Relaxed point defects in Ta3C (R-3m)

Each is one defect in a periodic cell, named by the atoms that it adds and removes. Nearby atoms may have rearranged, and its site needn't be the most stable one. Unless it was free, the lattice is the bulk crystal's, which may come from another functional.

As in place of one C atom (AsC15Ta48), relaxed in r2SCAN:
64
Lattice="6.1413 -3.5457 -7.376 0 7.0913 -7.376 6.1413 3.5457 7.376" pbc="T T T"
Ta 6.145 1.769 -12.362
Ta 4.605 4.437 -12.363
Ta 7.685 4.437 -12.362
Ta 6.145 3.548 -9.836
Ta 4.594 -0.857 -7.375
Ta 3.075 1.775 -7.375
Ta 6.146 1.776 -7.425
Ta 1.555 4.407 -7.375
Ta 4.611 4.434 -7.425
Ta 7.679 4.434 -7.426
Ta 4.483 2.588 -5.11
Ta 7.809 2.588 -5.111
Ta 6.146 5.468 -5.11
Ta 6.145 0.005 -4.958
Ta 3.077 5.319 -4.958
Ta 9.214 5.32 -4.958
Ta 3.051 -0.01 -4.942
Ta 9.239 -0.011 -4.942
Ta 1.517 2.647 -4.942
Ta 10.774 2.647 -4.942
Ta 4.61 8.006 -4.943
Ta 7.68 8.007 -4.943
C 3.075 -1.77 -3.687
C 6.145 -1.774 -3.715
C 1.537 0.887 -3.658
C 4.604 0.879 -3.687
C 7.687 0.878 -3.687
C 10.754 0.887 -3.658
C 0.004 3.548 -3.686
C 3.063 3.548 -3.687
As 6.146 3.548 -3.687
C 9.228 3.548 -3.687
C 1.536 6.209 -3.715
C 4.604 6.217 -3.687
C 7.687 6.218 -3.687
C 10.754 6.209 -3.715
C 6.145 8.87 -3.658
Ta 4.611 -0.91 -2.431
Ta 7.68 -0.911 -2.431
Ta 3.077 1.776 -2.415
Ta 9.214 1.776 -2.415
Ta 1.517 4.448 -2.431
Ta 10.774 4.448 -2.431
Ta 3.051 7.106 -2.431
Ta 6.145 7.091 -2.415
Ta 9.239 7.106 -2.431
Ta 6.146 1.628 -2.263
Ta 4.483 4.508 -2.263
Ta 7.809 4.508 -2.263
Ta 0.003 0.002 0.001
Ta 3.105 0.002 0.001
Ta 6.144 0.003 0.002
Ta 9.184 0.002 0.001
Ta 1.554 2.688 0.001
Ta 3.075 5.32 0.002
Ta 4.594 7.952 0.001
Ta 4.61 2.662 0.052
Ta 7.68 2.662 0.052
Ta 6.146 5.32 0.052
Ta 6.145 3.548 2.463
C 3.074 1.775 3.689
Ta 4.605 2.658 4.989
Ta 7.685 2.659 4.989
Ta 6.145 5.326 4.989
